Relaxed structures: Fm-3m MgO(100) on R-3m GaGeTe(0001)

5 cells of MgO(100) on 3 of GaGeTe(0001), with [001] along [1-210]; the film is strained by +0.7% and −3.1% in the plane and +1.0% along its normal. The learned potential PET-MAD placed the film on the substrate, for up to three pairs of terminations. DFT then relaxed up to 6 Å on each side of the interface, with the rest of the substrate held and the rest of the film rigid, and the same atoms of each slab alone.

The interface (12 Ga, 12 Ge, 45 Mg, 45 O and 12 Te atoms), relaxed in r2SCAN+rVV10:
126
Lattice="4.0539 0 0 -2.0269 10.5322 0 0 0 53.76" pbc="T T F"
Te 0.008 0.002 6.811
Te 2.035 3.513 6.811
Te 0.008 7.024 6.811
Ga 2.033 1.173 8.068
Ga 0.007 4.684 8.068
Ga 2.033 8.194 8.068
Ge 2.028 1.17 10.491
Ge 0.001 4.681 10.491
Ge 2.028 8.192 10.491
Ge 0 2.341 11.303
Ge 2.027 5.851 11.303
Ge 0 9.362 11.303
Ga 0 2.341 13.728
Ga 2.027 5.851 13.728
Ga 0 9.362 13.728
Te 0 0 14.988
Te 2.027 3.511 14.988
Te 0 7.021 14.988
Te 0 2.341 18.553
Te 2.027 5.851 18.553
Te 0 9.362 18.553
Ga 0 0 19.814
Ga 2.027 3.511 19.814
Ga 0 7.021 19.814
Ge 0 0 22.238
Ge 2.027 3.511 22.238
Ge 0 7.021 22.238
Ge 2.025 1.173 23.033
Ge 0.001 4.68 23.027
Ge 2.027 8.191 23.037
Ga -0.003 4.687 25.448
Ga 2.022 1.187 25.457
Ga 2.029 8.206 25.464
Te -0.011 2.352 26.719
Te 2.03 5.849 26.709
Te 0.001 9.383 26.718
Mg 1.682 0.261 30.104
O 3.709 0.256 30.064
Mg -0.343 2.372 30.081
O 1.686 2.371 30.066
O -0.345 4.486 30.065
Mg 1.682 4.482 30.103
Mg -0.349 6.586 30.128
O 1.676 6.593 30.1
O -0.351 8.682 30.101
Mg 1.677 8.688 30.128
O 1.681 0.267 32.213
Mg 3.708 0.268 32.206
O -0.345 2.371 32.206
Mg 1.682 2.372 32.198
Mg -0.346 4.474 32.206
O 1.681 4.476 32.213
O -0.348 6.581 32.227
Mg 1.679 6.584 32.218
Mg -0.348 8.691 32.218
O 1.679 8.694 32.227
Mg 1.681 0.267 34.329
O 3.708 0.267 34.331
Mg -0.346 2.371 34.327
O 1.681 2.371 34.328
O -0.346 4.475 34.331
Mg 1.681 4.475 34.329
Mg -0.347 6.582 34.333
O 1.68 6.583 34.335
O -0.347 8.692 34.335
Mg 1.68 8.692 34.333
O 1.681 0.265 36.448
Mg 3.708 0.265 36.448
O -0.346 2.371 36.448
Mg 1.681 2.371 36.448
Mg -0.346 4.478 36.448
O 1.681 4.478 36.448
O -0.346 6.584 36.448
Mg 1.681 6.584 36.448
Mg -0.346 8.691 36.448
O 1.681 8.691 36.448
Mg 1.681 0.265 38.561
O 3.708 0.265 38.561
Mg -0.346 2.371 38.561
O 1.681 2.371 38.561
O -0.346 4.478 38.561
Mg 1.681 4.478 38.561
Mg -0.346 6.584 38.561
O 1.681 6.584 38.561
O -0.346 8.691 38.561
Mg 1.681 8.691 38.561
O 1.681 0.265 40.674
Mg 3.708 0.265 40.674
O -0.346 2.371 40.674
Mg 1.681 2.371 40.674
Mg -0.346 4.478 40.674
O 1.681 4.478 40.674
O -0.346 6.584 40.674
Mg 1.681 6.584 40.674
Mg -0.346 8.691 40.674
O 1.681 8.691 40.674
Mg 1.68 0.264 42.789
O 3.706 0.264 42.77
Mg -0.347 2.37 42.789
O 1.679 2.37 42.77
O -0.347 4.476 42.77
Mg 1.68 4.476 42.789
Mg -0.347 6.583 42.789
O 1.679 6.583 42.77
O -0.347 8.689 42.77
Mg 1.68 8.689 42.789
O 1.679 0.262 44.878
Mg 3.706 0.263 44.898
O -0.348 2.369 44.878
Mg 1.679 2.37 44.898
Mg -0.348 4.476 44.898
O 1.679 4.475 44.878
O -0.348 6.582 44.878
Mg 1.679 6.583 44.898
Mg -0.348 8.689 44.898
O 1.679 8.688 44.878
Mg 1.679 0.262 47.001
O 3.706 0.262 47.015
Mg -0.348 2.368 47.001
O 1.679 2.368 47.015
O -0.348 4.474 47.015
Mg 1.679 4.474 47.001
Mg -0.348 6.581 47.001
O 1.679 6.581 47.015
O -0.348 8.687 47.015
Mg 1.679 8.687 47.001

The strained slab of Fm-3m MgO(100) alone (45 Mg and 45 O atoms), relaxed in r2SCAN+rVV10:
90
Lattice="4.0539 0 0 -2.0269 10.5322 0 0 0 30.24" pbc="T T F"
O 3.707 0.266 6.632
O 1.681 2.372 6.632
O -0.346 4.478 6.632
O 1.681 6.585 6.632
O -0.346 8.691 6.632
Mg 1.681 0.266 6.671
Mg -0.346 2.372 6.671
Mg 1.681 4.478 6.671
Mg -0.346 6.585 6.671
Mg 1.681 8.691 6.671
O 1.681 0.266 8.775
Mg 3.708 0.266 8.769
O -0.346 2.372 8.775
Mg 1.681 2.372 8.769
Mg -0.346 4.479 8.769
O 1.681 4.479 8.775
O -0.346 6.585 8.775
Mg 1.681 6.585 8.769
Mg -0.346 8.691 8.769
O 1.68 8.691 8.775
Mg 1.681 0.266 10.891
O 3.708 0.266 10.89
Mg -0.346 2.372 10.891
O 1.681 2.372 10.89
O -0.346 4.479 10.89
Mg 1.681 4.479 10.891
Mg -0.346 6.585 10.891
O 1.681 6.585 10.89
O -0.346 8.692 10.89
Mg 1.681 8.692 10.891
O 1.681 0.266 13.008
Mg 3.708 0.266 13.008
O -0.346 2.372 13.008
Mg 1.681 2.372 13.008
Mg -0.346 4.479 13.008
O 1.681 4.479 13.008
O -0.346 6.585 13.008
Mg 1.681 6.585 13.008
Mg -0.346 8.692 13.008
O 1.681 8.692 13.008
Mg 1.681 0.266 15.12
O 3.708 0.266 15.12
Mg -0.346 2.372 15.12
O 1.681 2.372 15.12
O -0.346 4.479 15.12
Mg 1.681 4.479 15.12
Mg -0.346 6.585 15.12
O 1.681 6.585 15.12
O -0.346 8.692 15.12
Mg 1.681 8.692 15.12
O 1.681 0.266 17.233
Mg 3.708 0.266 17.233
O -0.346 2.372 17.233
Mg 1.681 2.372 17.233
Mg -0.346 4.479 17.233
O 1.681 4.479 17.233
O -0.346 6.585 17.233
Mg 1.681 6.585 17.233
Mg -0.346 8.692 17.233
O 1.681 8.692 17.233
Mg 1.68 0.265 19.348
O 3.707 0.265 19.33
Mg -0.347 2.371 19.348
O 1.679 2.371 19.33
O -0.347 4.478 19.33
Mg 1.68 4.478 19.348
Mg -0.347 6.584 19.348
O 1.679 6.584 19.33
O -0.347 8.691 19.33
Mg 1.68 8.69 19.348
O 1.679 0.264 21.438
O -0.348 2.37 21.438
O 1.679 4.476 21.438
O -0.348 6.583 21.438
O 1.679 8.689 21.438
Mg 3.706 0.265 21.457
Mg 1.679 2.371 21.457
Mg -0.348 4.477 21.457
Mg 1.679 6.584 21.457
Mg -0.348 8.69 21.457
Mg 1.679 0.263 23.56
O 3.706 0.263 23.574
Mg -0.348 2.369 23.56
O 1.679 2.369 23.574
O -0.347 4.476 23.574
Mg 1.679 4.476 23.56
Mg -0.348 6.582 23.56
O 1.68 6.582 23.574
O -0.347 8.688 23.574
Mg 1.679 8.688 23.56
